Relaxed structures: F-43m CdTe(110) on R-3m Ba3V2O8(01-12)

3 cells of CdTe(110) on 2 of Ba3V2O8(01-12), with [1-1-2] along [01-1-1]; the film is strained by +1.7% and −2.0% in the plane and +0.4% along its normal. The learned potential PET-MAD placed the film on the substrate, for up to three pairs of terminations. DFT then relaxed up to 6 Å on each side of the interface, with the rest of the substrate held and the rest of the film rigid, and the same atoms of each slab alone.

The interface (24 Ba, 30 Cd, 64 O, 30 Te and 16 V atoms), relaxed in r2SCAN+rVV10:
164
Lattice="0 7.8337 0 -11.5015 0 0 0 0 56" pbc="T T F"
O -5.763 6.183 7.554
O -0.013 6.183 7.554
Ba -8.633 5.485 8.123
Ba -2.883 5.485 8.123
O -5.784 1.034 8.363
O -0.033 1.034 8.363
V -5.761 7.279 8.845
V -0.01 7.279 8.845
O -10.039 3.849 9.654
O -4.289 3.849 9.654
O -7.213 3.852 9.659
O -1.462 3.852 9.659
O -10.054 7.022 9.792
O -7.199 7.007 9.814
O -4.303 7.022 9.792
O -1.448 7.007 9.814
Ba -8.619 1.533 9.884
Ba -2.868 1.533 9.884
V -5.751 3.64 10.531
V 0 3.64 10.531
O -5.75 2.114 11.29
O 0.001 2.114 11.29
Ba -8.625 5.387 11.639
Ba -2.874 5.387 11.639
O -5.751 4.824 11.778
O 0 4.824 11.778
O -8.628 0.279 12.21
O -2.877 0.279 12.21
Ba -5.75 7.557 12.368
Ba 0.001 7.557 12.368
O -8.625 3.012 12.707
O -2.874 3.012 12.707
V -8.626 1.482 13.433
V -2.875 1.482 13.433
O -10.025 5.928 14.127
O -7.227 5.928 14.127
O -4.274 5.928 14.127
O -1.476 5.928 14.127
Ba -5.751 3.612 14.27
Ba 0 3.612 14.27
O -10.025 1.297 14.412
O -7.227 1.297 14.412
O -4.274 1.297 14.412
O -1.476 1.297 14.412
V -8.626 5.742 15.106
V -2.875 5.742 15.106
O -8.626 4.199 15.828
O -2.875 4.199 15.828
Ba -5.751 7.494 16.119
Ba 0 7.494 16.119
O -8.626 6.955 16.322
O -2.875 6.955 16.322
O -5.751 2.38 16.728
O 0 2.38 16.728
Ba -8.626 1.841 16.931
Ba -2.875 1.841 16.931
O -5.751 5.136 17.222
O 0 5.136 17.222
V -5.751 3.593 17.944
V 0 3.593 17.944
O -10.102 0.205 18.638
O -7.15 0.205 18.638
O -4.352 0.205 18.638
O -1.399 0.205 18.638
Ba -8.626 5.723 18.78
Ba -2.875 5.723 18.78
O -10.102 3.407 18.923
O -7.15 3.407 18.923
O -4.352 3.407 18.923
O -1.399 3.407 18.923
V -5.751 0.019 19.617
V 0 0.019 19.617
O -11.442 6.32 20.338
O -5.761 6.3 20.288
Ba -8.652 1.75 20.591
Ba -2.858 1.778 20.688
O -11.489 1.228 20.821
O -5.791 1.211 20.87
O -8.538 4.482 21.252
O -2.922 4.474 21.292
Ba -5.782 3.976 21.408
Ba -11.473 3.948 21.472
O -2.712 7.205 21.559
O -8.589 7.194 21.808
V -2.836 5.76 22.429
V -8.589 5.637 22.524
O -9.877 2.279 22.921
O -1.344 2.222 23.172
Ba -11.296 7.785 23.176
Ba -6.061 0.041 23.273
O -1.399 5.53 23.34
O -4.307 5.718 23.32
O -4.142 1.988 23.39
O -10.054 5.402 23.386
O -7.144 5.464 23.422
O -7.151 2.543 23.554
V -2.63 1.877 24.249
V -8.73 2.147 24.182
O -8.649 0.527 24.534
Ba -5.252 3.95 24.892
O -2.303 0.383 25.042
Ba -0.194 4.258 25.252
O -2.652 3.11 25.38
O -9.405 3.025 25.55
Te -10.749 7.42 27.136
Cd -2.048 0.012 27.219
Cd -9.369 2.014 27.513
Te -6.571 2.089 27.505
Te -3.228 5.296 27.589
Cd -5.753 4.549 28.491
Te -10.685 3.576 29.575
Cd -10.056 6.329 29.618
Te -2.913 1.168 29.687
Cd -2.03 3.843 29.669
Cd -5.689 0.982 29.913
Te -7.148 6.402 29.916
Cd -9.739 2.43 32.041
Te -6.902 2.403 32.041
Cd -5.905 5.041 32.041
Te -3.068 5.014 32.041
Te -10.736 7.625 32.041
Cd -2.071 7.653 32.041
Cd -5.905 1.125 34.358
Te -3.068 1.097 34.358
Te -10.736 3.709 34.358
Cd -2.071 3.736 34.358
Cd -9.739 6.347 34.358
Te -6.902 6.32 34.358
Cd -9.739 2.43 36.675
Te -6.902 2.403 36.675
Cd -5.905 5.041 36.675
Te -3.068 5.014 36.675
Te -10.736 7.625 36.675
Cd -2.071 7.653 36.675
Cd -5.905 1.125 38.992
Te -3.068 1.097 38.992
Te -10.736 3.709 38.992
Cd -2.071 3.736 38.992
Cd -9.739 6.347 38.992
Te -6.902 6.32 38.992
Cd -9.739 2.43 41.309
Te -6.902 2.403 41.309
Cd -5.905 5.041 41.309
Te -3.068 5.014 41.309
Te -10.736 7.625 41.309
Cd -2.071 7.653 41.309
Cd -5.905 1.125 43.626
Te -3.068 1.097 43.626
Te -10.736 3.709 43.626
Cd -2.071 3.736 43.626
Cd -9.739 6.347 43.626
Te -6.902 6.32 43.626
Te -6.939 2.441 45.896
Te -3.105 5.052 45.896
Te -10.773 7.663 45.896
Cd -9.789 2.477 46.023
Cd -5.955 5.088 46.023
Cd -2.121 7.699 46.023
Cd -5.61 0.757 47.652
Cd -1.776 3.369 47.652
Cd -9.444 5.98 47.652
Te -2.966 0.987 48.452
Te -10.634 3.598 48.452
Te -6.8 6.21 48.452

The strained slab of F-43m CdTe(110) alone (30 Cd and 30 Te atoms), relaxed in r2SCAN+rVV10:
60
Lattice="0 7.8337 0 -11.5015 0 0 0 0 34.56" pbc="T T F"
Te -6.792 2.282 6.662
Te -2.958 4.894 6.662
Te -10.626 7.505 6.662
Cd -9.435 2.052 7.464
Cd -5.601 4.663 7.464
Cd -1.767 7.275 7.464
Cd -5.948 1.165 9.092
Cd -2.114 3.776 9.092
Cd -9.782 6.387 9.092
Te -3.101 1.128 9.218
Te -10.768 3.739 9.218
Te -6.934 6.35 9.218
Cd -9.738 2.42 11.488
Te -6.901 2.393 11.487
Cd -5.904 5.032 11.488
Te -3.067 5.004 11.487
Te -10.734 7.616 11.487
Cd -2.07 7.643 11.488
Cd -5.904 1.115 13.804
Te -3.067 1.087 13.804
Te -10.734 3.699 13.804
Cd -2.07 3.726 13.804
Cd -9.738 6.337 13.804
Te -6.901 6.31 13.804
Cd -9.738 2.42 16.122
Te -6.901 2.393 16.122
Cd -5.904 5.032 16.122
Te -3.067 5.004 16.122
Te -10.734 7.616 16.122
Cd -2.07 7.643 16.122
Cd -5.904 1.115 18.438
Te -3.067 1.087 18.438
Te -10.734 3.699 18.438
Cd -2.07 3.726 18.438
Cd -9.738 6.337 18.438
Te -6.901 6.31 18.438
Cd -9.738 2.42 20.755
Te -6.901 2.393 20.755
Cd -5.904 5.032 20.755
Te -3.067 5.004 20.755
Te -10.734 7.616 20.755
Cd -2.07 7.643 20.755
Cd -5.904 1.115 23.072
Te -3.067 1.087 23.072
Te -10.734 3.699 23.072
Cd -2.07 3.726 23.072
Cd -9.738 6.337 23.072
Te -6.901 6.31 23.072
Te -6.938 2.431 25.342
Te -3.104 5.042 25.342
Te -10.772 7.653 25.342
Cd -9.787 2.467 25.469
Cd -5.954 5.078 25.469
Cd -2.12 7.69 25.469
Cd -5.609 0.748 27.099
Cd -1.775 3.359 27.099
Cd -9.442 5.97 27.099
Te -2.965 0.977 27.898
Te -10.633 3.588 27.898
Te -6.799 6.2 27.898
